Relaxed structures from a DFT study of Al on N's site in a stack of orthorhombic Hf0.5Zr0.5O2 between TiN(111) electrodes

They can include metastable forms and reference structures, such as a clean host or a free molecule. Learned potentials proposed many of the starting structures, and made any amorphous part.

A periodic cell (AlHf36N59O144Ti80Zr36, net moment 2.1 μB), relaxed in r2SCAN:
356
Lattice="15.1531 0 0 0 10.5307 0 -2.4378 1.1262 24.9902" pbc="T T T"
Ti 1.095 2.748 0.028
Ti 4.078 2.842 0.012
Ti 10.145 2.768 0.011
Ti 1.085 8.02 0.028
Ti 4.094 8.111 0.008
Ti 2.667 0.176 0.075
Ti 2.655 5.434 0.066
N 7.178 1.086 1.046
N 11.716 3.667 1.049
N 10.21 6.301 0.984
N 13.233 6.299 1.049
N 1.104 1.022 1.129
N 10.237 1.018 1.071
N 13.245 1.046 1.078
N 4.15 1.082 1.12
N 2.594 3.677 1.129
N 5.637 3.727 1.07
N 8.682 3.697 1.051
N 14.733 3.67 1.076
N 1.112 6.288 1.127
N 4.139 6.342 1.116
N 7.161 6.347 1.056
N 2.597 8.941 1.133
N 8.681 8.941 1.064
N 11.734 8.917 1.079
N 14.75 8.941 1.107
N 5.646 8.983 1.09
Ti 10.203 4.589 2.237
Ti 8.676 7.185 2.231
Ti 2.62 1.949 2.325
Ti 8.689 1.937 2.272
Ti 11.714 1.923 2.259
Ti 14.733 1.916 2.302
Ti 5.642 1.95 2.26
Ti 13.231 4.542 2.263
Ti 1.107 4.56 2.317
Ti 4.137 4.577 2.316
Ti 7.182 4.56 2.256
Ti 2.617 7.205 2.323
Ti 5.65 7.222 2.257
Ti 11.724 7.178 2.256
Ti 14.747 7.177 2.3
Ti 1.097 9.825 2.31
Ti 4.155 9.843 2.314
Ti 7.172 9.831 2.253
Ti 10.202 9.839 2.286
Ti 13.244 9.787 2.283
N 5.659 0.198 3.509
N 8.693 0.178 3.498
N 11.721 0.17 3.514
N 14.739 0.173 3.545
N 4.134 2.813 3.545
N 7.167 2.814 3.491
N 10.206 2.818 3.505
N 13.232 2.803 3.511
N 8.703 5.441 3.477
N 11.705 5.426 3.493
N 14.737 5.434 3.538
N 5.659 5.457 3.506
N 4.135 8.071 3.539
N 7.183 8.076 3.494
N 10.205 8.07 3.489
N 13.222 8.065 3.529
N 2.618 0.169 3.556
N 1.108 2.806 3.552
N 2.617 5.435 3.565
N 1.098 8.068 3.559
Ti 7.196 1.046 4.705
Ti 11.772 3.639 4.674
Ti 5.653 3.676 4.749
Ti 8.663 3.669 4.668
Ti 7.198 6.296 4.703
Ti 13.212 6.326 4.718
Ti 10.21 6.391 4.709
Ti 5.66 8.943 4.749
Ti 8.706 8.935 4.721
Ti 1.112 1.056 4.8
Ti 4.135 1.052 4.779
Ti 10.208 1.072 4.758
Ti 13.194 1.051 4.754
Ti -0.396 3.67 4.766
Ti 2.636 3.691 4.816
Ti 1.115 6.301 4.816
Ti 4.139 6.308 4.798
Ti 2.64 8.949 4.801
Ti -0.423 8.955 4.779
Ti 11.693 8.959 4.77
N 5.706 1.945 5.932
N 8.696 1.907 5.916
N 11.699 1.963 5.944
N 7.22 4.584 5.879
N 13.171 4.593 5.935
N 11.707 7.149 5.93
N 5.67 7.201 5.925
N 8.69 7.17 5.91
N 4.166 9.813 5.947
N 10.189 9.817 5.927
N 7.171 9.862 5.9
N -0.429 1.927 5.963
N 2.643 1.908 5.988
N 4.155 4.545 5.996
N 1.102 4.576 5.999
N -0.44 7.192 5.97
N 2.63 7.169 5.98
N 1.105 9.838 5.966
N 13.173 9.863 5.981
Ti 7.246 2.876 7.005
Al 11.688 5.335 6.988
Ti 5.753 5.424 6.997
Ti 7.192 8.095 6.99
Ti 5.634 10.747 7.024
Ti 8.679 10.668 7.043
Ti 1.1 2.811 7.11
Ti 4.219 2.793 7.135
Ti 13.241 2.838 7.051
Ti -0.498 5.405 7.082
Ti 8.737 5.385 7.096
Ti 1.108 8.095 7.109
Ti 4.189 8.094 7.116
Ti 10.16 8.066 7.094
Ti 13.182 8.101 7.085
Ti -0.459 10.714 7.083
Ti 2.68 10.651 7.126
Ti 11.626 10.779 7.067
Ti 10.194 2.695 7.165
Ti 2.656 5.407 7.168
O 7.157 6.35 8.144
O 5.798 9.012 8.125
O 5.842 3.681 8.189
O -0.522 9.032 8.247
O 1.195 1.129 8.32
O -0.592 3.548 8.409
O 8.664 3.606 8.45
O 1.08 6.357 8.369
O 8.65 8.882 8.416
O 4.244 0.941 8.473
O 9.935 1.023 8.453
O 9.787 6.446 8.68
Ti 11.802 7.061 9.214
Zr 2.682 2.26 9.544
Zr 10.451 4.466 9.463
Zr 0.751 4.637 9.589
Zr -0.595 7.354 9.573
Zr 2.592 7.543 9.605
Zr 10.382 9.767 9.574
Zr 0.833 10.015 9.598
Zr 8.078 1.873 9.733
Zr 13.089 1.748 9.834
Zr 8.053 7.115 9.815
Zr 4.809 9.651 9.795
Zr 4.949 4.435 9.851
O 6.648 0.607 10.617
O 11.745 3.185 10.641
O 6.641 3.18 10.732
O 6.616 5.845 10.699
O 6.548 8.465 10.72
O 11.611 8.453 10.727
O 11.702 0.553 10.78
O 11.654 5.775 10.815
O 1.807 0.733 11.03
O 1.413 3.252 11.011
O -0.81 10.803 11.01
O 9.159 0.517 11.081
O 4.022 2.906 11.131
O 9.199 3.137 11.128
O 9.117 5.794 11.146
O 1.825 5.965 11.051
O 1.261 8.545 11.105
O -0.668 5.515 11.205
O 9.116 8.39 11.183
O 3.921 8.145 11.259
O -1.112 2.802 11.411
O 13.971 8.008 11.578
O 4.38 10.683 11.61
O 4.399 5.398 11.672
Hf 7.714 9.753 11.942
Hf 5.524 1.796 12.011
Hf 10.579 1.855 12.028
Hf 7.756 4.474 11.98
Hf 12.918 4.477 11.972
Hf 5.488 7.082 12.045
Hf 12.89 9.637 12.009
Hf 10.59 7.085 12.059
Hf 0.468 1.787 12.214
Hf 2.706 4.436 12.207
Hf 2.696 9.687 12.2
Hf 0.49 7.008 12.329
O 6.889 0.67 13.248
O 11.514 3.289 13.248
O 11.903 0.634 13.281
O 6.458 3.289 13.269
O 6.892 5.936 13.274
O 11.928 5.908 13.306
O 11.498 8.549 13.297
O 6.455 8.568 13.265
O 1.429 3.143 13.492
O 1.774 5.759 13.547
O 1.75 11.05 13.504
O 1.446 8.42 13.564
O 9.532 1.372 13.78
O 8.848 3.998 13.765
O 9.544 6.627 13.834
O 8.831 9.278 13.768
O -0.615 1.279 13.918
O 4.522 1.398 13.905
O -1.265 3.98 13.851
O 4.531 6.674 13.95
O -1.276 9.258 13.896
O 3.783 3.937 13.951
O 3.783 9.219 13.96
O -0.581 6.549 14.053
Zr 7.843 2.238 14.565
Zr 12.879 2.219 14.58
Zr 10.526 4.844 14.58
Zr 5.466 4.863 14.566
Zr 7.843 7.512 14.563
Zr 12.884 7.494 14.615
Zr 5.458 10.131 14.566
Zr 10.511 10.114 14.567
Zr 2.837 2.156 14.745
Zr 0.361 4.761 14.798
Zr 2.842 7.427 14.786
Zr 0.386 10.05 14.774
O 6.866 0.843 15.853
O 11.887 0.845 15.876
O 6.486 3.487 15.85
O 11.519 3.466 15.858
O 6.878 6.101 15.861
O 11.894 6.102 15.886
O 6.478 8.75 15.854
O 11.51 8.74 15.871
O 1.762 0.857 16.024
O 1.442 3.473 16.052
O 1.767 6.121 16.051
O 1.425 8.751 16.078
O 8.873 2.812 16.349
O -1.216 2.816 16.38
O 4.444 5.434 16.368
O 9.516 5.418 16.387
O -1.242 8.067 16.436
O 8.865 8.076 16.358
O 4.44 10.703 16.366
O 9.497 10.7 16.369
O 3.832 2.81 16.466
O 3.831 8.083 16.488
O -0.623 10.707 16.51
O -0.608 5.422 16.551
Hf 5.511 1.893 17.106
Hf 10.52 1.891 17.122
Hf 7.84 4.52 17.125
Hf 5.517 7.154 17.104
Hf 10.522 7.161 17.118
Hf 7.831 9.793 17.122
Hf 2.808 4.543 17.23
Hf 12.852 4.512 17.163
Hf 2.808 9.811 17.237
Hf 12.852 9.785 17.162
Hf 0.412 1.898 17.263
Hf 0.412 7.164 17.28
O 6.503 3.236 18.404
O 11.501 3.269 18.422
O 6.838 5.88 18.427
O 11.865 5.903 18.438
O 6.487 8.508 18.422
O 11.496 8.531 18.426
O 6.832 11.146 18.437
O 11.854 11.165 18.443
O 1.754 5.818 18.546
O 1.747 11.091 18.528
O 1.434 3.192 18.598
O 1.437 8.456 18.613
O 4.442 1.346 18.794
O 4.445 6.615 18.784
O 9.477 1.387 18.874
O -1.273 3.98 18.918
O 3.828 3.958 18.933
O 8.833 3.997 18.928
O 9.48 6.638 18.866
O 3.821 9.232 18.95
O -1.275 9.257 18.921
O 8.83 9.27 18.894
O -0.623 1.353 19.014
O -0.616 6.621 19.038
Zr 7.837 2.224 19.732
Zr 12.86 2.246 19.715
Zr 5.457 4.869 19.662
Zr 10.481 4.894 19.685
Zr 7.84 7.477 19.697
Zr 12.854 7.518 19.711
Zr 5.446 10.147 19.682
Zr 10.467 10.151 19.696
Zr 2.874 2.162 19.773
Zr 0.376 4.811 19.792
Zr 2.89 7.422 19.78
Zr 0.38 10.076 19.787
O 1.698 0.95 21.041
O 6.425 3.544 20.997
O 11.407 3.54 21.048
O 11.432 8.815 21.047
O 4.201 5.766 21.113
O 6.767 6.147 21.091
O 1.706 6.214 21.063
O 11.88 6.171 21.057
O 6.417 8.785 21.064
O 4.185 11.03 21.134
O 6.735 11.426 21.094
O 11.898 11.439 21.078
O 1.402 3.59 21.241
O 1.39 8.854 21.247
O 8.912 8.197 21.334
O -1.27 2.97 21.406
O 3.859 3.08 21.434
O 9.4 5.617 21.371
O -1.265 8.236 21.407
O 3.849 8.326 21.449
O 9.411 10.908 21.356
O 8.838 2.921 21.471
O -0.716 5.515 21.497
O -0.706 10.785 21.492
Hf 7.886 9.801 22.114
Hf 0.278 1.938 22.17
Hf 5.332 1.996 22.208
Hf 7.873 4.614 22.159
Hf 2.843 4.736 22.228
Hf 0.268 7.193 22.18
Hf 5.348 7.222 22.21
Hf 12.806 9.887 22.25
Hf 2.825 9.966 22.216
Hf 10.48 2.005 22.254
Hf 12.787 4.634 22.265
Hf 10.466 7.256 22.261
O 12.204 3.036 23.616
O 4.603 5.685 23.609
O 11.07 5.651 23.582
O 12.217 8.303 23.614
O 10.97 10.938 23.611
O 4.74 11.067 23.646
O 6.34 3.057 23.656
O 1.632 5.753 23.668
O 1.627 11.031 23.651
O 0.202 3.056 23.844
O 0.215 8.33 23.848
O 7.761 11.002 23.761
Ti 12.323 1.297 24.946
Ti 10.772 3.929 24.896
Ti 4.719 4.016 24.911
Ti 9.306 6.506 24.897
Ti 6.189 6.582 24.918
Ti 12.34 6.569 24.942
Ti 10.835 9.213 24.921
Ti 4.682 9.291 24.912
Ti 9.334 1.218 24.97
Ti 3.202 1.304 24.97
Ti 6.299 1.278 24.983
Ti 3.219 6.597 24.959
Ti 7.784 9.217 24.981

A periodic cell (AlHf36N59O144Ti80Zr36, net moment 3 μB), relaxed in r2SCAN:
356
Lattice="15.1531 0 0 0 10.5307 0 -2.4378 1.1262 24.9902" pbc="T T T"
Ti 1.056 2.701 0.042
Ti 10.104 2.733 0.003
Ti 4.043 2.798 0.021
Ti 1.043 7.974 0.038
Ti 4.056 8.07 0.016
Ti 2.618 0.126 0.082
Ti 2.613 5.383 0.075
N 7.124 1.04 1.05
N 11.676 3.627 1.038
N 8.634 3.652 1.048
N 10.16 6.258 0.969
N 13.193 6.254 1.039
N 1.067 0.974 1.145
N 4.1 1.033 1.132
N 10.188 0.975 1.058
N 13.205 1.007 1.073
N 2.55 3.626 1.143
N 14.694 3.624 1.084
N 5.591 3.682 1.083
N 1.074 6.236 1.136
N 4.091 6.293 1.13
N 7.108 6.303 1.057
N 2.553 8.887 1.145
N 5.595 8.937 1.103
N 8.628 8.899 1.053
N 11.689 8.877 1.055
N 14.712 8.894 1.106
Ti 11.669 1.879 2.246
Ti 10.158 4.542 2.226
Ti 8.621 7.145 2.214
Ti 11.684 7.135 2.222
Ti 2.582 1.897 2.344
Ti 5.598 1.902 2.271
Ti 8.638 1.891 2.265
Ti 14.694 1.867 2.306
Ti 1.056 4.507 2.337
Ti 4.089 4.524 2.33
Ti 7.135 4.517 2.269
Ti 13.182 4.488 2.262
Ti 2.575 7.149 2.341
Ti 14.707 7.131 2.297
Ti 5.598 7.171 2.268
Ti 13.204 9.743 2.267
Ti 1.055 9.778 2.323
Ti 4.104 9.791 2.329
Ti 7.117 9.785 2.255
Ti 10.155 9.789 2.269
N 7.118 2.765 3.498
N 10.155 2.772 3.488
N 13.184 2.753 3.508
N 5.614 5.404 3.524
N 8.658 5.394 3.472
N 11.655 5.381 3.474
N 14.694 5.374 3.538
N 7.127 8.024 3.495
N 10.153 8.034 3.455
N 13.182 8.015 3.51
N 14.698 10.647 3.549
N 5.607 10.673 3.521
N 8.638 10.661 3.483
N 11.672 10.654 3.488
N 1.064 2.745 3.572
N 4.087 2.758 3.564
N 2.571 5.378 3.584
N 1.054 8.007 3.572
N 4.084 8.018 3.562
N 2.568 10.638 3.577
Ti 10.153 6.37 4.64
Ti 7.144 1.002 4.705
Ti 10.15 1.032 4.728
Ti 13.14 0.984 4.726
Ti 8.62 3.612 4.667
Ti 11.706 3.592 4.681
Ti 7.168 6.25 4.719
Ti 13.177 6.254 4.678
Ti 8.649 8.899 4.71
Ti 11.651 8.909 4.728
Ti 1.07 0.999 4.823
Ti 4.078 0.985 4.8
Ti -0.441 3.608 4.789
Ti 2.579 3.638 4.832
Ti 5.588 3.613 4.755
Ti 1.062 6.237 4.833
Ti 4.092 6.24 4.823
Ti -0.466 8.893 4.779
Ti 2.581 8.891 4.837
Ti 5.615 8.871 4.76
N 11.661 7.147 5.838
N 8.653 1.839 5.911
N 5.666 1.893 5.942
N 11.643 1.868 5.904
N 7.2 4.524 5.889
N 5.625 7.143 5.945
N 8.665 7.118 5.889
N 7.117 9.803 5.906
N 10.132 9.768 5.892
N 2.588 1.825 6.024
N -0.474 1.851 5.968
N 1.05 4.491 6.028
N 4.116 4.498 6.036
N 13.055 4.553 5.961
N -0.5 7.115 5.972
N 2.575 7.1 6.005
N 1.049 9.751 6.003
N 4.1 9.755 5.978
N 13.135 9.803 5.957
Al 11.559 5.469 6.921
Ti 13.137 2.744 6.992
Ti 7.229 2.819 7.01
Ti 5.768 5.385 7.014
Ti 7.173 8.006 7.002
Ti 13.111 8.037 7.032
Ti 8.632 10.598 7.047
Ti 5.576 10.698 7.014
Ti 11.554 10.67 7.021
Ti 10.166 2.621 7.136
Ti 4.163 2.729 7.118
Ti -0.578 5.312 7.07
Ti 8.764 5.327 7.13
Ti 4.134 8.043 7.134
Ti 10.109 8.028 7.062
Ti -0.505 10.635 7.077
Ti 1.064 2.716 7.163
Ti 2.58 5.338 7.189
Ti 1.035 8 7.154
Ti 2.583 10.528 7.236
O 5.778 8.952 8.116
O 5.796 3.601 8.192
O 7.185 6.256 8.177
O -0.622 8.949 8.282
O 9.936 0.923 8.444
O 1.044 0.972 8.439
O -0.652 3.421 8.373
O 0.944 6.22 8.425
O 8.587 8.894 8.401
O 4.246 0.929 8.468
O 11.729 3.031 8.481
O 8.686 3.545 8.45
Ti 11.53 7.008 9.133
Zr -0.779 7.192 9.539
Zr 2.704 2.116 9.552
Zr 10.461 4.382 9.564
Zr 2.558 7.443 9.611
Zr 10.38 9.689 9.648
Zr 8.147 1.838 9.719
Zr 0.607 4.474 9.652
Zr 8.342 7.125 9.687
Zr 13.125 1.993 9.783
Zr 4.971 9.619 9.825
Zr 0.622 9.849 9.793
Zr 5.16 4.526 9.868
O 6.683 0.614 10.627
O 11.736 0.585 10.729
O 6.741 3.195 10.726
O 6.689 5.841 10.732
O 11.83 8.441 10.711
O 6.632 8.497 10.724
O 11.724 5.743 10.764
O 11.826 3.18 10.94
O -0.862 0.612 11.04
O 1.739 0.702 11.046
O 4.147 3.032 11.035
O 1.648 3.251 11.029
O 1.725 5.919 11.031
O 9.206 0.543 11.119
O 9.261 3.149 11.124
O -0.834 3.203 11.126
O 9.213 5.775 11.175
O 4.069 8.277 11.206
O -0.763 8.531 11.229
O 9.193 8.474 11.246
O 1.672 8.623 11.171
O -0.811 5.885 11.35
O 4.338 10.857 11.45
O 4.33 5.582 11.513
Hf 5.576 1.863 11.989
Hf 7.828 4.513 11.99
Hf 5.584 7.129 12.016
Hf 10.655 7.127 11.975
Hf 7.76 9.776 11.963
Hf 12.91 9.754 11.97
Hf 10.633 1.862 12.061
Hf 12.946 4.569 12.051
Hf 0.484 1.893 12.181
Hf 2.771 4.524 12.212
Hf 0.559 7.164 12.273
Hf 2.823 9.836 12.298
O 6.916 0.726 13.249
O 11.949 0.692 13.283
O 6.49 3.343 13.269
O 6.934 5.976 13.285
O 11.972 5.991 13.306
O 6.502 8.612 13.278
O 11.567 8.62 13.256
O 11.544 3.348 13.368
O 1.789 0.656 13.517
O 1.445 3.275 13.497
O 1.847 5.902 13.514
O 1.487 8.549 13.6
O 4.518 1.423 13.846
O 9.569 1.411 13.821
O -1.195 4.027 13.838
O 8.884 4.041 13.786
O 9.589 6.681 13.818
O -1.203 9.292 13.807
O 8.86 9.333 13.812
O -0.6 1.36 13.861
O 3.849 3.997 13.905
O 4.56 6.71 13.906
O -0.528 6.656 14
O 3.867 9.278 13.978
Zr 7.886 2.298 14.573
Zr 12.914 2.283 14.636
Zr 5.525 4.928 14.582
Zr 10.565 4.91 14.59
Zr 7.91 7.547 14.57
Zr 12.921 7.56 14.612
Zr 5.547 10.197 14.598
Zr 10.546 10.158 14.578
Zr 2.861 2.24 14.735
Zr 0.431 4.872 14.767
Zr 2.891 7.492 14.78
Zr 0.419 10.122 14.762
O 6.903 0.902 15.861
O 11.913 0.9 15.887
O 6.527 3.541 15.863
O 11.558 3.537 15.913
O 6.91 6.155 15.873
O 11.93 6.164 15.886
O 6.525 8.803 15.872
O 11.558 8.796 15.865
O 1.799 0.931 16.026
O 1.478 3.554 16.047
O 1.802 6.195 16.041
O 1.46 8.829 16.095
O 4.467 5.494 16.347
O -1.181 2.866 16.402
O 3.879 2.871 16.44
O 8.908 2.855 16.363
O 9.543 5.467 16.389
O -1.193 8.138 16.411
O 8.911 8.118 16.369
O 9.539 10.738 16.39
O 4.479 10.761 16.356
O -0.582 5.489 16.514
O 3.875 8.137 16.483
O -0.608 10.773 16.476
Hf 5.542 1.944 17.119
Hf 10.552 1.944 17.141
Hf 7.881 4.562 17.144
Hf 5.551 7.201 17.116
Hf 10.559 7.202 17.126
Hf 7.88 9.834 17.142
Hf 2.847 4.597 17.235
Hf 12.901 4.569 17.182
Hf 12.888 9.835 17.173
Hf 2.851 9.867 17.241
Hf 0.449 1.949 17.273
Hf 0.445 7.223 17.283
O 6.537 3.267 18.423
O 11.54 3.306 18.45
O 6.861 5.909 18.437
O 11.896 5.942 18.445
O 6.523 8.536 18.436
O 11.534 8.57 18.424
O 6.858 11.178 18.44
O 1.776 5.854 18.54
O 1.77 11.123 18.531
O 11.886 11.203 18.454
O 1.471 3.228 18.599
O 1.47 8.489 18.629
O 4.456 1.37 18.777
O 4.462 6.634 18.773
O 9.505 1.421 18.881
O -1.231 4.011 18.924
O 3.865 3.981 18.923
O 8.868 4.027 18.936
O 9.511 6.666 18.861
O -1.233 9.285 18.913
O 3.858 9.255 18.941
O 8.863 9.298 18.908
O -0.593 1.383 19.013
O -0.593 6.653 19.027
Zr 12.89 2.272 19.73
Zr 5.484 4.894 19.676
Zr 10.518 4.922 19.695
Zr 7.876 7.495 19.709
Zr 12.879 7.547 19.72
Zr 5.477 10.17 19.68
Zr 10.499 10.185 19.706
Zr 2.899 2.185 19.779
Zr 7.871 2.251 19.752
Zr 0.411 4.843 19.8
Zr 2.923 7.45 19.789
Zr 0.413 10.1 19.8
O 1.725 0.968 21.049
O 6.447 3.569 21.02
O 11.456 8.837 21.041
O 11.429 3.563 21.058
O 4.22 5.796 21.108
O 1.735 6.234 21.066
O 6.787 6.174 21.094
O 11.907 6.192 21.063
O 6.438 8.805 21.068
O 4.195 11.054 21.107
O 6.748 11.447 21.09
O 11.918 11.46 21.088
O 1.418 3.606 21.247
O 8.944 8.215 21.337
O 1.41 8.874 21.267
O 9.421 10.939 21.349
O -1.252 2.99 21.42
O 3.883 3.11 21.429
O 9.419 5.645 21.357
O -1.242 8.259 21.41
O 8.864 2.95 21.481
O -0.699 5.539 21.497
O 3.877 8.358 21.45
O -0.693 10.809 21.494
Hf 7.909 9.813 22.108
Hf 0.302 1.953 22.172
Hf 5.333 1.992 22.199
Hf 7.9 4.651 22.16
Hf 2.868 4.76 22.247
Hf 0.292 7.209 22.18
Hf 5.367 7.24 22.22
Hf 2.859 9.989 22.242
Hf 10.503 2.025 22.271
Hf 12.804 4.647 22.279
Hf 10.493 7.272 22.281
Hf 12.821 9.9 22.259
O 12.182 3.011 23.612
O 11.067 5.621 23.567
O 4.551 5.655 23.606
O 12.192 8.278 23.602
O 10.956 10.917 23.601
O 4.665 11.04 23.623
O 6.278 3.016 23.684
O 1.592 5.723 23.669
O 1.582 11.001 23.654
O 7.704 10.983 23.757
O 0.166 3.019 23.864
O 0.175 8.288 23.868
Ti 10.743 3.888 24.899
Ti 4.67 3.972 24.921
Ti 6.139 6.534 24.915
Ti 9.261 6.465 24.879
Ti 4.626 9.243 24.919
Ti 10.796 9.173 24.91
Ti 6.24 1.239 24.981
Ti 9.294 1.182 24.959
Ti 3.148 1.257 24.981
Ti 12.289 1.254 24.953
Ti 12.303 6.519 24.951
Ti 3.167 6.551 24.972
Ti 7.731 9.176 24.957
